Relaxed structures from a DFT study of a C vacancy near the interface of SiO2 on the polar faces of 4H-SiC

They can include metastable forms and reference structures, such as a clean host or a free molecule. Learned potentials proposed many of the starting structures, and made any amorphous part.

A periodic cell (C90H8O63Si120, charge +1, net moment 1 μB), relaxed in r2SCAN:
281
Lattice="11.0972 0 0 -0.4268 11.089 0 -0.8096 0.6209 25.9901" pbc="T T T"
O 2.611 7.391 0.254
C 4.015 4.653 0.492
C 4.9 1.618 0.608
C 10.813 0.089 0.736
C 7.934 1.04 0.716
C 1.863 2.339 0.721
C 0.918 5.256 0.74
C 6.126 6.841 0.702
C 8.231 9.01 0.679
C 2.304 10.479 0.699
C 9.98 3.036 0.764
C 6.988 3.877 0.762
C 9.146 6.05 0.787
C 0.112 8.258 0.777
C 5.285 9.807 0.76
Si 3.594 2.874 1.215
Si 2.669 5.778 1.159
Si 1.432 0.613 1.342
Si 6.564 2.16 1.333
Si 5.703 5.118 1.301
Si 7.831 7.307 1.344
Si 1.813 8.78 1.282
Si 7.016 10.32 1.257
Si 4.007 11.018 1.331
Si 0.568 3.529 1.368
Si 8.701 4.301 1.37
Si -0.276 6.553 1.44
Si 4.993 8.114 1.445
Si 9.93 9.485 1.359
Si 9.605 1.351 1.477
C 3.603 2.883 3.136
C 2.743 5.857 3.081
C 1.458 0.641 3.221
C 6.573 2.136 3.217
C 0.606 3.588 3.24
C 8.716 4.342 3.242
C 5.71 5.099 3.189
C 7.864 7.305 3.224
C 1.911 8.755 3.161
C 9.983 9.502 3.237
C 7.024 10.302 3.178
C 4.018 11.017 3.209
C 9.589 1.375 3.31
C -0.242 6.552 3.28
C 4.905 8.07 3.281
Si 6.157 0.414 3.85
Si 3.171 1.159 3.837
Si 5.295 3.371 3.835
Si 2.327 4.108 3.798
Si 4.446 6.332 3.829
Si 1.476 7.05 3.841
Si 0.607 10.002 3.845
Si 0.199 1.872 3.904
Si 8.282 2.617 3.878
Si 10.426 4.821 3.883
Si 7.426 5.58 3.852
Si 9.567 7.787 3.886
Si 6.611 8.569 3.865
Si 3.601 9.293 3.855
Si 8.716 10.742 3.89
C 6.161 0.402 5.74
C 3.176 1.16 5.737
C 5.304 3.367 5.73
C 2.337 4.118 5.708
C 7.434 5.584 5.738
C 4.445 6.33 5.722
C 1.487 7.06 5.728
C 6.598 8.558 5.75
C 3.596 9.292 5.743
C 0.62 10.008 5.742
C 0.197 1.881 5.775
C 8.289 2.618 5.756
C 10.434 4.833 5.756
C 9.579 7.793 5.761
C 8.72 10.744 5.767
Si 1.477 0.652 6.39
Si 9.574 1.384 6.381
Si 6.578 2.124 6.373
Si 3.606 2.881 6.376
Si 0.634 3.614 6.371
Si 8.72 4.347 6.371
Si 5.723 5.097 6.361
Si 2.756 5.832 6.379
Si -0.223 6.563 6.367
Si 7.863 7.314 6.372
Si 4.881 8.057 6.369
Si 1.902 8.784 6.384
Si 10.006 9.518 6.391
Si 7.014 10.271 6.401
Si 4.029 11.015 6.384
C 0.643 3.618 8.247
C 8.729 4.348 8.243
C 5.724 5.102 8.239
C -0.214 6.571 8.24
C 7.862 7.322 8.24
C 1.477 0.658 8.278
C 9.575 1.383 8.25
C 6.579 2.118 8.253
C 3.609 2.877 8.273
C 2.755 5.832 8.272
C 4.884 8.056 8.26
C 1.904 8.786 8.27
C 10.011 9.526 8.272
C 7.014 10.274 8.286
C 4.031 11.012 8.277
Si 6.991 3.849 8.84
Si 9.162 6.104 8.832
Si 7.873 0.912 8.919
Si 4.88 1.644 8.937
Si 1.908 2.391 8.921
Si 10.038 3.098 8.851
Si 4.031 4.599 8.917
Si 1.051 5.336 8.911
Si 6.162 6.823 8.892
Si 3.187 7.557 8.917
Si 0.196 8.291 8.903
Si 8.296 9.038 8.907
Si 5.307 9.777 8.923
Si 2.329 10.513 8.914
Si -0.665 11.257 8.907
C 10.053 3.089 10.71
C 6.986 3.842 10.688
C 9.164 6.112 10.679
C 7.879 0.917 10.826
C 1.908 2.402 10.826
C 4.038 4.602 10.822
C 1.052 5.336 10.819
C 6.167 6.824 10.787
C 3.194 7.561 10.822
C 0.195 8.289 10.792
C 8.298 9.039 10.8
C 5.311 9.778 10.825
C 2.328 10.517 10.801
C -0.667 11.267 10.797
C 4.88 1.644 10.865
Si 8.734 4.348 11.111
Si 1.474 0.668 11.414
Si 5.772 5.086 11.396
Si -0.256 6.555 11.408
Si 7.883 7.293 11.399
Si 1.899 8.793 11.428
Si 10.016 9.537 11.405
Si 7.022 10.274 11.449
Si 9.589 1.42 11.458
Si 6.607 2.158 11.457
Si 3.602 2.895 11.504
Si 0.606 3.615 11.462
Si 2.765 5.837 11.461
Si 4.903 8.055 11.471
Si 4.024 10.992 11.484
C 8.742 4.333 12.835
C 1.481 0.672 13.271
C 5.818 5.075 13.275
C -0.281 6.53 13.31
C 7.904 7.266 13.297
C 1.883 8.791 13.304
C 10.021 9.554 13.275
C 7.024 10.275 13.337
C 9.588 1.448 13.436
C 6.622 2.171 13.389
C 0.57 3.622 13.417
C 2.787 5.854 13.366
C 4.924 8.05 13.414
C 4.024 10.976 13.406
C 3.586 2.916 13.466
Si 7.639 5.432 13.81
Si 8.359 2.873 13.893
Si 10.198 4.788 13.864
Si 4.558 6.294 13.932
Si 1.425 7.068 13.91
Si 9.6 7.811 13.865
Si 0.623 10.041 13.898
Si 8.733 10.774 13.941
Si 6.173 0.424 13.976
Si 3.168 1.143 13.969
Si 0.23 1.87 14
Si 5.351 3.407 13.97
Si 6.667 8.523 13.981
Si 3.563 9.212 14.045
Si 2.251 4.192 14.055
C 8.722 4.401 15.16
H 1.271 7.14 15.358
O 9.543 7.948 15.497
O 0.679 10.211 15.545
O 6.063 0.433 15.594
O 2.967 1.026 15.601
O 5.519 3.62 15.603
O 4.798 6.16 15.562
O 6.997 8.568 15.615
O 8.741 10.524 15.575
O 0.438 1.66 15.661
O 2.004 4.482 15.675
O 3.348 8.942 15.666
Si 1.541 0.546 16.23
H 8.701 4.444 16.246
Si 8.496 9.014 16.152
Si 5.199 4.911 16.529
H 10.415 1.769 17.088
Si 2.417 5.137 17.11
O 2.47 6.753 17.113
Si 3.107 8.25 17.13
Si 6.229 0.758 17.154
O 7.456 1.797 17.317
O 3.896 4.563 17.422
O 6.291 5.289 17.655
O 8.774 8.98 17.721
O 4.893 1.47 17.755
O 4.565 8.193 17.819
O 1.237 11.513 17.833
O 10.032 1.55 17.95
O 6.088 10.424 17.891
O 2.114 9.113 18.08
O 1.523 4.593 18.349
Si 8.619 2.164 18.379
O 8.734 3.786 18.527
O 8.97 6.503 18.705
Si 5.602 9.083 18.668
Si 1.504 10.339 18.944
Si 8.425 8.011 18.964
O 6.813 8.099 19.089
Si 4.581 2.231 19.155
O 3.017 2.612 19.314
Si 5.899 5.056 19.252
O 5.512 3.5 19.425
Si 8.713 5.097 19.481
Si 1.905 3.713 19.668
H 4.845 5.951 19.722
O 0.1 10.031 19.674
O 8.183 1.449 19.77
O 4.883 9.567 20.025
O 7.241 5.256 20.138
O 0.548 3.013 20.215
O 2.53 10.693 20.172
O 5.008 1.179 20.301
O 9.109 8.588 20.306
O 9.813 4.893 20.646
Si 4.077 10.789 20.681
Si -0.96 9.71 20.845
O 2.448 4.669 20.904
Si 8.692 1.174 21.268
Si -0.513 3.622 21.288
O 9.283 10.998 21.333
O 9.53 2.493 21.724
O 1.089 6.752 21.753
O -0.156 9.085 22.129
O 7.374 0.935 22.206
Si 1.64 5.277 22.169
O 4.496 10.718 22.255
O 0.399 4.259 22.502
Si 0.306 7.702 22.81
Si 5.628 11.585 23.052
O 10.053 6.879 23.256
O 2.457 5.613 23.545
O 5.275 1.702 23.777
O 8.844 4.492 24.095
O 3.863 3.669 24.188
O 2.711 1.374 24.288
O 9.71 2.034 24.294
O 5.035 5.95 24.312
O 6.508 8.282 24.265
O 2.098 9.881 24.271
O 8.648 10.359 24.316
O 6.117 10.717 24.321
O -0.064 11.278 24.302
O 3.699 8.023 24.398
Si 9.59 5.914 24.463
Si 2.093 8.292 24.46
Si 3.611 5.173 24.603
Si 4.058 2.177 24.704
Si 5.198 7.487 24.832
Si 7.236 9.677 24.817
Si 1.441 11.221 24.846
Si 9.563 11.624 24.858
Si 8.767 3.137 25.025
O 7.415 2.154 25.316
O -0.087 5.731 25.286
O 8.518 6.789 25.329
H 0.973 2.98 25.614
H 6.211 4.492 25.657
H -0.752 8.827 25.672
H 4.429 10.368 25.66

A periodic cell (C90H8O63Si120, charge +1, net moment 1 μB), relaxed in r2SCAN:
281
Lattice="11.0972 0 0 -0.4268 11.089 0 -0.8096 0.6209 25.9901" pbc="T T T"
C 4.082 4.639 0.508
C 4.944 1.635 0.622
C 10.844 0.122 0.737
C 7.948 1.038 0.731
C 1.886 2.402 0.74
C 0.981 5.334 0.704
C 6.174 6.842 0.739
C 0.172 8.289 0.739
C 8.269 9.028 0.694
C 2.322 10.62 0.679
C 10.013 3.058 0.773
C 7.04 3.891 0.768
C 9.189 6.074 0.8
C 5.264 9.771 0.781
Si 3.63 2.883 1.234
Si 1.915 8.843 1.154
Si 6.598 2.177 1.346
Si 5.755 5.112 1.316
Si 2.779 5.751 1.261
Si 7.027 10.313 1.275
Si 4.026 11.052 1.338
Si 1.45 0.678 1.353
Si 0.606 3.582 1.376
Si 8.742 4.323 1.383
Si -0.222 6.603 1.425
Si 7.878 7.326 1.368
Si 4.97 8.052 1.434
Si 9.984 9.511 1.357
Si 9.628 1.367 1.482
C 1.946 8.78 3.115
C 1.478 0.664 3.229
C 6.6 2.147 3.228
C 3.629 2.889 3.155
C 0.626 3.606 3.248
C 5.739 5.101 3.204
C 2.765 5.822 3.152
C 7.89 7.317 3.239
C 10.012 9.516 3.233
C 7.038 10.304 3.185
C 4.041 11.03 3.215
C 9.607 1.385 3.314
C 8.744 4.356 3.253
C -0.209 6.572 3.27
C 4.894 8.056 3.261
Si 3.192 1.168 3.847
Si 2.343 4.096 3.837
Si 1.508 7.074 3.828
Si 3.611 9.306 3.848
Si 0.641 10.013 3.828
Si 6.176 0.426 3.857
Si 0.215 1.886 3.909
Si 8.306 2.629 3.886
Si 5.319 3.375 3.851
Si 10.453 4.842 3.887
Si 7.452 5.588 3.863
Si 4.467 6.319 3.855
Si 9.598 7.803 3.886
Si 6.622 8.571 3.859
Si 8.739 10.749 3.89
C 6.178 0.41 5.744
C 3.194 1.166 5.744
C 5.321 3.373 5.743
C 2.351 4.114 5.734
C 7.452 5.59 5.746
C 4.465 6.332 5.737
C 1.506 7.073 5.723
C 6.603 8.56 5.742
C 3.612 9.298 5.74
C 0.64 10.016 5.733
C 0.21 1.889 5.779
C 8.306 2.626 5.762
C 10.454 4.845 5.76
C 9.597 7.802 5.76
C 8.735 10.748 5.766
Si 1.492 0.658 6.39
Si 9.588 1.389 6.384
Si 6.596 2.131 6.38
Si 3.623 2.882 6.391
Si 0.646 3.62 6.383
Si 8.739 4.355 6.376
Si 5.742 5.101 6.372
Si 2.769 5.838 6.384
Si -0.204 6.574 6.368
Si 7.879 7.321 6.37
Si 4.892 8.063 6.374
Si 1.917 8.793 6.382
Si 10.026 9.526 6.388
Si 7.027 10.276 6.399
Si 4.045 11.02 6.387
C 8.741 4.353 8.246
C 5.736 5.106 8.246
C -0.201 6.578 8.24
C 7.873 7.328 8.238
C 1.488 0.663 8.278
C 9.587 1.387 8.252
C 6.591 2.122 8.258
C 3.622 2.88 8.283
C 0.652 3.622 8.255
C 2.766 5.838 8.275
C 4.895 8.061 8.262
C 1.916 8.793 8.269
C 10.024 9.532 8.27
C 7.025 10.277 8.284
C 4.044 11.016 8.279
Si 7.003 3.853 8.845
Si 9.173 6.11 8.832
Si 7.884 0.915 8.921
Si 4.892 1.647 8.943
Si 1.918 2.394 8.925
Si 10.048 3.102 8.855
Si 4.041 4.604 8.922
Si 1.06 5.341 8.915
Si 6.173 6.828 8.894
Si 3.196 7.562 8.919
Si 0.208 8.297 8.902
Si 8.308 9.043 8.905
Si 5.318 9.781 8.925
Si 2.34 10.518 8.914
Si -0.654 11.262 8.908
C 10.058 3.092 10.713
C 6.993 3.845 10.692
C 9.171 6.116 10.678
C 7.887 0.919 10.827
C 1.915 2.405 10.828
C 4.045 4.606 10.825
C 1.059 5.339 10.821
C 6.174 6.827 10.788
C 3.2 7.564 10.822
C 0.201 8.292 10.79
C 8.305 9.043 10.797
C 5.317 9.78 10.825
C 2.334 10.52 10.8
C -0.66 11.271 10.797
C 4.888 1.646 10.867
Si 8.74 4.351 11.113
Si 1.48 0.671 11.415
Si 5.779 5.089 11.399
Si -0.25 6.558 11.406
Si 7.89 7.296 11.397
Si 1.903 8.796 11.425
Si 10.022 9.54 11.404
Si 7.028 10.276 11.448
Si 9.595 1.422 11.46
Si 6.614 2.16 11.459
Si 3.608 2.897 11.505
Si 0.611 3.618 11.464
Si 2.771 5.84 11.463
Si 4.909 8.057 11.471
Si 4.028 10.994 11.483
C 8.745 4.336 12.835
C 1.483 0.674 13.271
C 5.821 5.077 13.278
C -0.279 6.531 13.307
C 7.907 7.269 13.293
C 1.884 8.793 13.298
C 10.023 9.556 13.272
C 7.026 10.277 13.335
C 9.591 1.45 13.435
C 6.626 2.172 13.391
C 0.572 3.622 13.415
C 2.789 5.855 13.367
C 4.925 8.051 13.413
C 4.024 10.976 13.402
C 3.589 2.917 13.466
Si 7.643 5.435 13.811
Si 8.362 2.876 13.894
Si 10.202 4.79 13.864
Si 4.559 6.294 13.935
Si 1.427 7.07 13.907
Si 9.602 7.814 13.861
Si 0.624 10.042 13.896
Si 8.735 10.776 13.938
Si 6.171 0.423 13.973
Si 3.17 1.143 13.969
Si 0.233 1.87 14.002
Si 5.353 3.408 13.972
Si 6.668 8.524 13.975
Si 3.561 9.212 14.04
Si 2.252 4.191 14.053
C 8.726 4.404 15.16
H 1.266 7.145 15.354
O 9.544 7.95 15.491
O 0.679 10.211 15.543
O 6.039 0.429 15.588
O 2.967 1.025 15.601
O 5.512 3.616 15.604
O 4.792 6.155 15.565
O 6.994 8.566 15.608
O 8.74 10.525 15.571
O 0.437 1.658 15.663
O 1.997 4.474 15.67
O 3.328 8.936 15.656
Si 8.493 9.014 16.142
Si 1.541 0.545 16.231
H 8.706 4.446 16.246
Si 5.185 4.904 16.532
Si 6.213 0.744 17.149
H 10.401 1.742 17.101
Si 2.4 5.124 17.11
O 2.443 6.74 17.106
Si 3.081 8.236 17.116
O 7.438 1.786 17.297
O 3.88 4.556 17.423
O 6.275 5.272 17.662
O 8.761 8.972 17.71
O 4.881 1.442 17.773
O 4.545 8.169 17.785
O 1.235 11.506 17.834
O 6.083 10.402 17.865
O 10.004 1.521 17.956
O 2.094 9.1 18.07
O 1.501 4.573 18.34
Si 8.593 2.153 18.367
O 8.718 3.774 18.503
Si 5.582 9.059 18.63
O 8.952 6.484 18.679
Si 8.394 7.987 18.933
Si 1.484 10.322 18.941
O 6.783 8.062 19.044
Si 4.56 2.209 19.17
O 2.999 2.603 19.316
Si 5.883 5.033 19.258
O 5.499 3.474 19.432
Si 8.699 5.081 19.461
O 0.065 10.019 19.646
Si 1.877 3.699 19.666
H 4.829 5.924 19.733
O 8.13 1.454 19.757
O 4.855 9.544 19.977
O 7.233 5.236 20.133
O 0.524 2.986 20.207
O 2.505 10.656 20.178
O 4.965 1.156 20.326
O 9.052 8.579 20.276
O 9.804 4.878 20.619
Si 4.06 10.747 20.673
Si 10.081 9.704 20.8
O 2.402 4.662 20.899
Si 8.649 1.171 21.252
Si -0.539 3.603 21.275
O 9.237 10.994 21.292
O 9.492 2.484 21.711
O 1.051 6.726 21.8
O -0.248 9.056 22.081
O 7.342 0.93 22.202
Si 1.606 5.247 22.187
O 4.535 10.624 22.229
O 0.357 4.23 22.499
Si 0.156 7.666 22.76
Si 5.609 11.536 23.045
O 9.933 6.814 23.196
O 2.456 5.464 23.553
O 5.173 1.59 23.766
O 8.796 4.492 24.111
O 1.053 7.966 24.101
O 2.338 10.258 24.173
O 2.592 1.741 24.33
O 9.712 2.056 24.297
O 4.228 3.778 24.259
O 4.979 6.123 24.257
O 6.547 8.321 24.293
O 8.686 10.385 24.325
O 6.145 10.738 24.343
O -0.03 11.324 24.285
Si 9.56 5.903 24.464
Si 3.655 5.217 24.599
O 3.73 8.236 24.639
Si 4.09 2.265 24.718
Si 2.224 8.787 24.832
Si 7.277 9.711 24.834
Si 1.476 11.459 24.818
Si 5.222 7.585 24.886
Si 9.597 11.654 24.858
Si 8.764 3.144 25.038
O 7.409 2.165 25.33
O -0.116 5.686 25.293
O 8.522 6.805 25.343
H 0.998 3.045 25.635
H -0.741 8.838 25.642
H 6.244 4.508 25.663
H 4.448 10.38 25.68

A periodic cell (C90H8O63Si120, charge +1, net moment 1 μB), relaxed in r2SCAN:
281
Lattice="11.0972 0 0 -0.4268 11.089 0 -0.8096 0.6209 25.9901" pbc="T T T"
C 4.063 4.609 0.471
C 4.93 1.626 0.628
C 7.954 1.02 0.742
C 1.882 2.361 0.738
C 0.922 5.271 0.657
C 6.105 6.848 0.722
C 8.276 9.004 0.698
C 10.846 0.092 0.758
C 10 3.027 0.774
C 7.023 3.878 0.771
C 9.161 6.059 0.791
C 0.246 8.266 0.801
C 5.299 9.819 0.776
C 2.324 10.562 0.797
Si 2.717 5.808 1.031
Si 3.619 2.876 1.223
Si 6.591 2.162 1.346
Si 5.719 5.103 1.304
Si 7.046 10.312 1.282
Si 1.441 0.657 1.39
Si 0.59 3.551 1.363
Si 8.729 4.302 1.382
Si -0.236 6.566 1.416
Si 7.839 7.312 1.364
Si 4.93 8.137 1.422
Si 1.899 8.886 1.441
Si 9.994 9.487 1.381
Si 4.04 11.053 1.375
Si 9.625 1.348 1.499
C 2.746 5.873 3.044
C 3.616 2.894 3.146
C 6.59 2.145 3.231
C 0.615 3.607 3.238
C 5.718 5.102 3.193
C 7.87 7.312 3.237
C 7.034 10.304 3.195
C 4.037 11.036 3.247
C 1.462 0.667 3.263
C 9.601 1.382 3.33
C 8.73 4.35 3.252
C -0.227 6.564 3.268
C 4.881 8.08 3.259
C 1.91 8.806 3.276
C 10.001 9.511 3.256
Si 5.304 3.378 3.845
Si 2.336 4.129 3.788
Si 4.441 6.333 3.817
Si 1.488 7.062 3.847
Si 6.173 0.428 3.873
Si 3.18 1.179 3.863
Si 0.206 1.897 3.924
Si 8.295 2.627 3.892
Si 10.439 4.838 3.885
Si 7.433 5.585 3.859
Si 9.58 7.795 3.892
Si 6.609 8.572 3.865
Si 3.612 9.32 3.904
Si 0.604 10.036 3.903
Si 8.727 10.747 3.906
C 5.309 3.376 5.74
C 2.341 4.132 5.708
C 7.437 5.592 5.744
C 4.445 6.34 5.719
C 1.491 7.068 5.739
C 6.592 8.563 5.75
C 6.169 0.414 5.759
C 3.181 1.172 5.76
C 0.198 1.899 5.793
C 8.293 2.628 5.768
C 10.439 4.847 5.76
C 9.583 7.802 5.769
C 3.606 9.306 5.777
C 0.617 10.03 5.784
C 8.723 10.751 5.781
Si 1.478 0.672 6.415
Si 9.576 1.395 6.394
Si 6.583 2.136 6.387
Si 3.608 2.895 6.386
Si 0.638 3.631 6.38
Si 8.724 4.357 6.378
Si 5.724 5.107 6.365
Si 2.758 5.842 6.385
Si -0.219 6.573 6.377
Si 7.865 7.321 6.376
Si 4.883 8.063 6.384
Si 1.903 8.795 6.401
Si 10.005 9.527 6.412
Si 7.015 10.278 6.411
Si 4.036 11.03 6.407
C 5.723 5.112 8.245
C -0.215 6.581 8.249
C 7.86 7.331 8.245
C 1.476 0.671 8.297
C 9.574 1.391 8.262
C 6.578 2.128 8.264
C 3.609 2.888 8.283
C 0.643 3.63 8.256
C 8.729 4.358 8.25
C 2.756 5.841 8.279
C 4.884 8.062 8.272
C 1.903 8.795 8.284
C 10.008 9.534 8.289
C 7.012 10.28 8.295
C 4.032 11.023 8.295
Si 6.99 3.859 8.848
Si 9.161 6.113 8.839
Si 7.871 0.92 8.929
Si 1.907 2.403 8.934
Si 10.038 3.107 8.859
Si 4.03 4.609 8.927
Si 1.05 5.346 8.92
Si 6.162 6.83 8.901
Si 3.185 7.565 8.928
Si 0.194 8.3 8.914
Si 8.293 9.045 8.918
Si 5.306 9.784 8.935
Si 2.328 10.523 8.928
Si -0.668 11.267 8.921
Si 4.879 1.655 8.95
C 10.048 3.096 10.718
C 6.981 3.85 10.696
C 9.159 6.119 10.685
C 7.874 0.924 10.835
C 1.904 2.41 10.837
C 4.034 4.61 10.831
C 1.048 5.343 10.827
C 6.163 6.83 10.795
C 3.189 7.568 10.83
C 0.19 8.295 10.801
C 8.292 9.045 10.808
C 5.306 9.784 10.835
C 2.323 10.524 10.812
C -0.672 11.275 10.809
C 4.876 1.652 10.875
Si 8.729 4.355 11.119
Si 1.468 0.676 11.424
Si 5.767 5.093 11.406
Si -0.261 6.561 11.414
Si 7.878 7.299 11.406
Si 1.893 8.799 11.435
Si 10.01 9.543 11.414
Si 9.584 1.427 11.468
Si 6.602 2.165 11.467
Si 3.597 2.902 11.514
Si 0.6 3.623 11.471
Si 2.761 5.844 11.47
Si 4.897 8.06 11.479
Si 7.017 10.28 11.456
Si 4.017 10.998 11.493
C 8.734 4.338 12.842
C 1.473 0.677 13.28
C 5.811 5.08 13.285
C -0.29 6.534 13.315
C 7.896 7.271 13.3
C 1.874 8.796 13.309
C 10.012 9.559 13.281
C 7.016 10.28 13.342
C 9.58 1.453 13.444
C 6.615 2.175 13.399
C 0.561 3.626 13.422
C 2.779 5.859 13.374
C 4.914 8.054 13.42
C 4.015 10.98 13.413
C 3.579 2.92 13.474
Si 7.632 5.438 13.818
Si 8.351 2.879 13.901
Si 10.191 4.793 13.871
Si 4.549 6.298 13.942
Si 1.416 7.072 13.915
Si 9.591 7.816 13.868
Si 0.614 10.046 13.905
Si 8.725 10.779 13.947
Si 6.163 0.426 13.981
Si 3.159 1.147 13.979
Si 0.222 1.874 14.009
Si 5.343 3.412 13.98
Si 6.657 8.527 13.981
Si 2.243 4.194 14.057
Si 3.552 9.215 14.051
C 8.714 4.407 15.167
H 1.254 7.146 15.362
O 9.531 7.95 15.499
O 6.046 0.421 15.597
O 2.955 1.028 15.611
O 5.504 3.623 15.613
O 4.785 6.163 15.572
O 6.98 8.568 15.614
O 0.668 10.214 15.551
O 8.728 10.525 15.579
O 0.427 1.662 15.67
O 1.99 4.477 15.674
O 3.324 8.937 15.668
Si 8.478 9.013 16.147
Si 1.528 0.548 16.24
H 8.694 4.448 16.253
Si 5.179 4.912 16.54
H 10.399 1.745 17.101
Si 2.392 5.128 17.112
O 2.433 6.744 17.113
Si 3.066 8.242 17.129
Si 6.212 0.742 17.157
O 7.44 1.78 17.312
O 3.873 4.566 17.43
O 6.271 5.281 17.669
O 8.74 8.965 17.716
O 4.879 1.453 17.76
O 4.519 8.186 17.822
O 1.216 11.508 17.843
O 6.066 10.405 17.891
O 10.008 1.523 17.959
O 2.07 9.102 18.074
O 1.488 4.569 18.334
Si 8.598 2.152 18.376
O 8.718 3.774 18.511
O 8.946 6.481 18.699
Si 5.566 9.067 18.664
Si 8.373 7.981 18.939
Si 1.471 10.325 18.948
O 6.762 8.053 19.054
Si 4.556 2.214 19.157
O 2.992 2.592 19.293
Si 5.883 5.039 19.266
O 5.487 3.483 19.429
Si 8.701 5.074 19.479
Si 1.877 3.691 19.653
H 4.834 5.934 19.745
O 0.061 10.009 19.665
O 8.147 1.457 19.772
O 4.866 9.556 20.028
O 7.232 5.227 20.145
O 0.528 2.979 20.205
O 2.501 10.664 20.178
O 4.969 1.163 20.31
O 9.021 8.588 20.277
O 9.806 4.861 20.635
Si 4.048 10.77 20.689
Si 10.066 9.691 20.807
O 2.425 4.65 20.877
Si 8.664 1.169 21.265
Si -0.521 3.592 21.289
O 9.25 10.993 21.31
O 9.511 2.475 21.735
O 0.981 6.676 21.72
O -0.296 9.001 22.084
O 7.355 0.913 22.206
Si 1.628 5.248 22.156
O 4.476 10.7 22.262
O 0.403 4.207 22.503
Si 0.062 7.57 22.7
O 9.832 6.721 23.127
Si 5.625 11.542 23.061
O 2.525 5.572 23.478
O 5.303 1.651 23.825
O 8.742 4.419 24.097
O 0.939 7.774 24.056
O 3.889 3.624 24.175
O 2.743 1.312 24.325
O 9.767 2.007 24.314
O 5.099 5.903 24.32
O 6.583 8.236 24.297
O 8.688 10.346 24.338
O 6.138 10.654 24.307
Si 9.498 5.84 24.43
O 3.794 7.987 24.397
O -0.001 11.191 24.358
Si 3.653 5.139 24.564
O 2.25 9.817 24.596
Si 4.077 2.144 24.726
Si 5.271 7.44 24.845
Si 7.279 9.655 24.83
Si 2.255 8.223 24.851
Si 1.491 11.176 24.949
Si 9.623 11.597 24.88
Si 8.783 3.084 25.04
O 7.453 2.09 25.34
O -0.188 5.595 25.25
O 8.504 6.766 25.333
H 0.988 2.976 25.631
H 6.245 4.485 25.667
H -0.578 8.875 25.696
H 4.456 10.41 25.675
